Relaxed structures from a DFT study of Br2 adsorbed on TiN(111), with a full layer of NH in the places of the next N

They can include metastable forms and reference structures, such as a clean host or a free molecule. Learned potentials proposed many of the starting structures, and made any amorphous part.

A slab (Br2H12N48O12Ti48), relaxed in rev-vdW-DF2 with the first 48 atoms held:
122
Lattice="10.362 0 0 -5.181 8.9737 0 0 0 27.0378" pbc="T T F"
O 1.727 0 5.007
O 6.908 0 5.007
O -0.863 1.496 5.007
O 4.317 1.496 5.007
O 1.727 2.991 5.007
O 6.908 2.991 5.007
O -0.863 4.487 5.007
O 4.317 4.487 5.007
O -3.454 5.982 5.007
O 1.727 5.982 5.007
O -0.863 7.479 5.007
O 4.317 7.479 5.007
Ti 3.454 0 5.958
Ti 8.635 0 5.958
Ti 0.863 1.496 5.958
Ti 6.045 1.496 5.958
Ti -1.727 2.991 5.958
Ti 3.454 2.991 5.958
Ti 0.863 4.487 5.958
Ti 6.045 4.487 5.958
Ti -1.727 5.982 5.958
Ti 3.454 5.982 5.958
Ti -4.317 7.479 5.958
Ti 0.863 7.479 5.958
N 0 0 7.18
N 5.181 0 7.18
N 2.591 1.496 7.18
N 7.772 1.496 7.18
N 0 2.991 7.18
N 5.181 2.991 7.18
N -2.591 4.487 7.18
N 2.591 4.487 7.18
N 0 5.982 7.18
N 5.181 5.982 7.18
N -2.591 7.479 7.18
N 2.591 7.479 7.18
Ti 1.727 0 8.401
Ti 6.908 0 8.401
Ti -0.863 1.496 8.401
Ti 4.317 1.496 8.401
Ti 1.727 2.991 8.401
Ti 6.908 2.991 8.401
Ti -0.863 4.487 8.401
Ti 4.317 4.487 8.401
Ti -3.454 5.982 8.401
Ti 1.727 5.982 8.401
Ti -0.863 7.479 8.401
Ti 4.317 7.479 8.401
N 8.642 0.001 9.624
N 0.863 1.489 9.627
N 6.046 1.5 9.621
N -1.72 2.984 9.614
N 3.462 3.002 9.613
N 0.865 4.486 9.621
N 6.044 4.494 9.627
N -1.734 5.989 9.624
N 3.46 5.985 9.625
N -4.318 7.48 9.626
N 0.852 7.479 9.607
N -1.734 8.97 9.624
Ti 2.613 1.527 10.814
Ti 7.785 1.5 10.847
Ti 0.002 2.98 10.847
Ti 5.182 3.007 10.847
Ti -2.569 4.462 10.813
Ti 2.604 4.487 10.846
Ti -0.009 5.99 10.834
Ti 2.558 7.481 10.803
Ti -0.009 8.971 10.831
Ti 5.2 6.022 10.898
Ti -2.636 7.482 10.892
Ti 5.198 8.942 10.894
N 1.744 0.027 12.049
N 6.913 0.002 12.046
N -3.435 5.958 12.048
N 1.732 5.985 12.046
N -0.879 7.48 12.044
N 4.287 7.481 12.048
N -0.858 1.49 12.066
N 4.314 1.497 12.058
N 1.73 2.992 12.061
N 6.91 2.994 12.062
N -0.867 4.489 12.059
N 4.323 4.496 12.066
Ti 3.425 0.002 13.273
Ti 0.894 1.474 13.26
Ti 6.033 1.479 13.317
Ti 3.458 3.019 13.329
Ti 8.64 2.974 13.326
Ti 0.848 4.514 13.319
Ti 6.075 4.516 13.261
Ti -1.758 5.991 13.274
Ti 3.472 6.033 13.265
Ti 0.852 7.484 13.267
Ti 3.475 8.933 13.264
N 5.186 0.004 14.328
N 0.005 5.983 14.328
N 2.598 1.51 14.366
N 7.77 1.485 14.364
N 0.005 2.993 14.362
N 5.185 2.995 14.362
N -2.584 4.478 14.366
N 2.59 4.501 14.365
N 2.575 7.479 14.354
N -0.04 0.092 14.528
N 5.142 5.898 14.525
N -2.446 7.481 14.564
Ti -4.287 7.482 15.091
H 10.016 0.586 15.38
H 7.682 1.41 15.383
H 2.629 1.456 15.39
H 5.237 2.928 15.383
H 0.054 3.047 15.384
H -2.555 4.523 15.39
H 2.499 4.568 15.384
H 4.837 5.401 15.376
H -0.021 6.175 15.363
H -1.855 7.48 15.444
H 2.432 7.477 15.373
H -0.018 8.779 15.361
Br -0.234 7.479 17.184
Br 6.011 7.48 17.448

A slab (Br2H12N48O12Ti48), relaxed in vdW-DF2 with the first 48 atoms held:
122
Lattice="10.6041 0 0 -5.3021 9.1834 0 0 0 27.6696" pbc="T T F"
O 1.768 0 5.124
O 7.069 0 5.124
O -0.883 1.531 5.124
O 4.418 1.531 5.124
O 1.768 3.061 5.124
O 7.069 3.061 5.124
O -0.883 4.592 5.124
O 4.418 4.592 5.124
O -3.535 6.122 5.124
O 1.768 6.122 5.124
O -0.883 7.653 5.124
O 4.418 7.653 5.124
Ti 3.534 0 6.098
Ti 8.837 0 6.098
Ti 0.883 1.531 6.098
Ti 6.186 1.531 6.098
Ti -1.768 3.061 6.098
Ti 3.534 3.061 6.098
Ti 0.883 4.592 6.098
Ti 6.186 4.592 6.098
Ti -1.768 6.122 6.098
Ti 3.534 6.122 6.098
Ti -4.418 7.653 6.098
Ti 0.883 7.653 6.098
N 0 0 7.348
N 5.302 0 7.348
N 2.651 1.531 7.348
N 7.953 1.531 7.348
N 0 3.061 7.348
N 5.302 3.061 7.348
N -2.651 4.592 7.348
N 2.651 4.592 7.348
N 0 6.122 7.348
N 5.302 6.122 7.348
N -2.651 7.653 7.348
N 2.651 7.653 7.348
Ti 1.768 0 8.597
Ti 7.069 0 8.597
Ti -0.883 1.531 8.597
Ti 4.418 1.531 8.597
Ti 1.768 3.061 8.597
Ti 7.069 3.061 8.597
Ti -0.883 4.592 8.597
Ti 4.418 4.592 8.597
Ti -3.535 6.122 8.597
Ti 1.768 6.122 8.597
Ti -0.883 7.653 8.597
Ti 4.418 7.653 8.597
N 8.843 0 9.848
N 6.188 1.534 9.846
N -1.76 3.052 9.837
N 3.543 3.074 9.837
N 0.885 4.591 9.846
N -1.773 6.127 9.847
N 3.539 6.125 9.848
N 0.871 7.653 9.829
N -1.774 9.18 9.847
N 0.884 1.524 9.851
N 6.187 4.597 9.851
N -4.419 7.654 9.85
Ti 2.606 7.654 11.049
Ti 7.971 1.533 11.103
Ti 2.68 1.571 11.059
Ti 0.002 3.043 11.101
Ti 5.303 3.082 11.101
Ti -2.623 4.557 11.058
Ti 2.669 4.592 11.102
Ti -0.013 6.133 11.087
Ti -0.013 9.177 11.085
Ti 5.327 6.174 11.165
Ti -2.711 7.656 11.161
Ti 5.325 9.138 11.161
N 1.793 0.042 12.318
N 7.072 0 12.325
N -0.878 1.524 12.347
N 4.415 1.534 12.335
N 1.772 3.06 12.338
N 7.073 3.064 12.339
N -0.887 4.59 12.337
N 4.423 4.601 12.346
N -3.508 6.082 12.317
N 1.77 6.125 12.324
N -0.9 7.654 12.325
N 4.37 7.655 12.319
Ti 0.913 1.497 13.563
Ti 6.171 1.513 13.641
Ti 0.865 4.619 13.643
Ti 6.216 4.631 13.564
Ti -1.81 6.134 13.579
Ti 3.562 6.178 13.572
Ti 0.875 7.659 13.596
Ti 3.565 9.135 13.571
Ti -1.808 9.181 13.579
Ti 8.839 3.044 13.659
Ti 3.535 3.087 13.662
N 5.306 0.003 14.639
N 0.003 6.123 14.64
N 2.659 1.543 14.679
N 7.948 1.522 14.678
N 0.002 3.063 14.675
N 5.303 3.063 14.675
N -2.644 4.583 14.679
N 2.647 4.603 14.678
N 2.633 7.654 14.666
N -0.032 0.075 14.861
N 5.27 6.052 14.858
N -2.535 7.655 14.889
Ti -4.395 7.655 15.475
H 10.27 0.573 15.706
H 7.881 1.444 15.694
H 2.677 1.492 15.698
H 5.36 3.021 15.693
H 0.059 3.097 15.694
H -2.626 4.627 15.698
H 2.577 4.675 15.695
H 4.968 5.554 15.704
H -0.016 6.272 15.669
H 2.518 7.652 15.683
H -0.014 9.034 15.668
H -1.946 7.655 15.753
Br -0.163 7.654 17.595
Br 6.156 7.654 17.866

A slab (Br2H12N48O12Ti48), relaxed in RPBE with the first 48 atoms held:
122
Lattice="10.4686 0 0 -5.2343 9.066 0 0 0 27.3159" pbc="T T F"
O 1.745 0 5.059
O 6.979 0 5.059
O -0.872 1.512 5.059
O 4.361 1.512 5.059
O 1.745 3.022 5.059
O 6.979 3.022 5.059
O -0.872 4.533 5.059
O 4.361 4.533 5.059
O -3.489 6.044 5.059
O 1.745 6.044 5.059
O -0.872 7.555 5.059
O 4.361 7.555 5.059
Ti 3.489 0 6.02
Ti 8.724 0 6.02
Ti 0.872 1.512 6.02
Ti 6.107 1.512 6.02
Ti -1.745 3.022 6.02
Ti 3.489 3.022 6.02
Ti 0.872 4.533 6.02
Ti 6.107 4.533 6.02
Ti -1.745 6.044 6.02
Ti 3.489 6.044 6.02
Ti -4.361 7.555 6.02
Ti 0.872 7.555 6.02
N 0 0 7.254
N 5.234 0 7.254
N 2.617 1.512 7.254
N 7.852 1.512 7.254
N 0 3.022 7.254
N 5.234 3.022 7.254
N -2.617 4.533 7.254
N 2.617 4.533 7.254
N 0 6.044 7.254
N 5.234 6.044 7.254
N -2.617 7.555 7.254
N 2.617 7.555 7.254
Ti 1.745 0 8.487
Ti 6.979 0 8.487
Ti -0.872 1.512 8.487
Ti 4.361 1.512 8.487
Ti 1.745 3.022 8.487
Ti 6.979 3.022 8.487
Ti -0.872 4.533 8.487
Ti 4.361 4.533 8.487
Ti -3.489 6.044 8.487
Ti 1.745 6.044 8.487
Ti -0.872 7.555 8.487
Ti 4.361 7.555 8.487
N 8.73 0.001 9.723
N 0.873 1.505 9.726
N 6.109 1.515 9.72
N -1.737 3.014 9.713
N 3.498 3.034 9.712
N 0.874 4.533 9.72
N 6.108 4.539 9.726
N -1.75 6.05 9.723
N 3.494 6.046 9.723
N -4.362 7.557 9.727
N 0.861 7.556 9.705
N -1.751 9.063 9.723
Ti 2.642 1.544 10.924
Ti -2.594 4.507 10.923
Ti -0.01 6.053 10.947
Ti 2.582 7.558 10.912
Ti -0.01 9.062 10.945
Ti 7.867 1.515 10.96
Ti 0.002 3.01 10.96
Ti 5.236 3.039 10.96
Ti 2.632 4.534 10.959
Ti 5.255 6.087 11.014
Ti -2.666 7.559 11.011
Ti -5.215 9.032 11.01
N 1.765 0.032 12.17
N 6.984 0.002 12.169
N -0.865 1.504 12.191
N 4.359 1.512 12.183
N 1.747 3.023 12.184
N 6.981 3.026 12.185
N -0.875 4.536 12.184
N 4.369 4.545 12.19
N -3.467 6.015 12.17
N 1.75 6.047 12.169
N -0.889 7.557 12.171
N 4.326 7.558 12.168
Ti 3.46 0.005 13.411
Ti 0.904 1.488 13.394
Ti 6.139 4.565 13.395
Ti -1.777 6.051 13.411
Ti 3.508 6.099 13.4
Ti 0.86 7.562 13.405
Ti 3.512 9.022 13.398
Ti 6.094 1.493 13.461
Ti 8.729 3.003 13.467
Ti 3.493 3.053 13.47
Ti 0.855 4.564 13.464
N 5.239 0.004 14.472
N 2.625 1.529 14.504
N 7.85 1.501 14.504
N 0.004 3.024 14.501
N 5.237 3.026 14.501
N -2.61 4.521 14.504
N 2.616 4.547 14.504
N 0.005 6.045 14.473
N 2.604 7.557 14.488
N -0.031 0.079 14.683
N 5.203 5.973 14.68
N -2.49 7.558 14.725
Ti -4.336 7.559 15.292
H 10.128 0.576 15.528
H 7.771 1.426 15.52
H 2.65 1.483 15.524
H 5.287 2.966 15.52
H 0.051 3.072 15.521
H -2.587 4.558 15.524
H 2.535 4.615 15.521
H 4.895 5.474 15.524
H -0.002 6.242 15.504
H 2.46 7.554 15.504
H 0.001 8.868 15.503
H -1.889 7.557 15.585
Br -0.075 7.557 17.397
Br 6.023 7.557 17.676
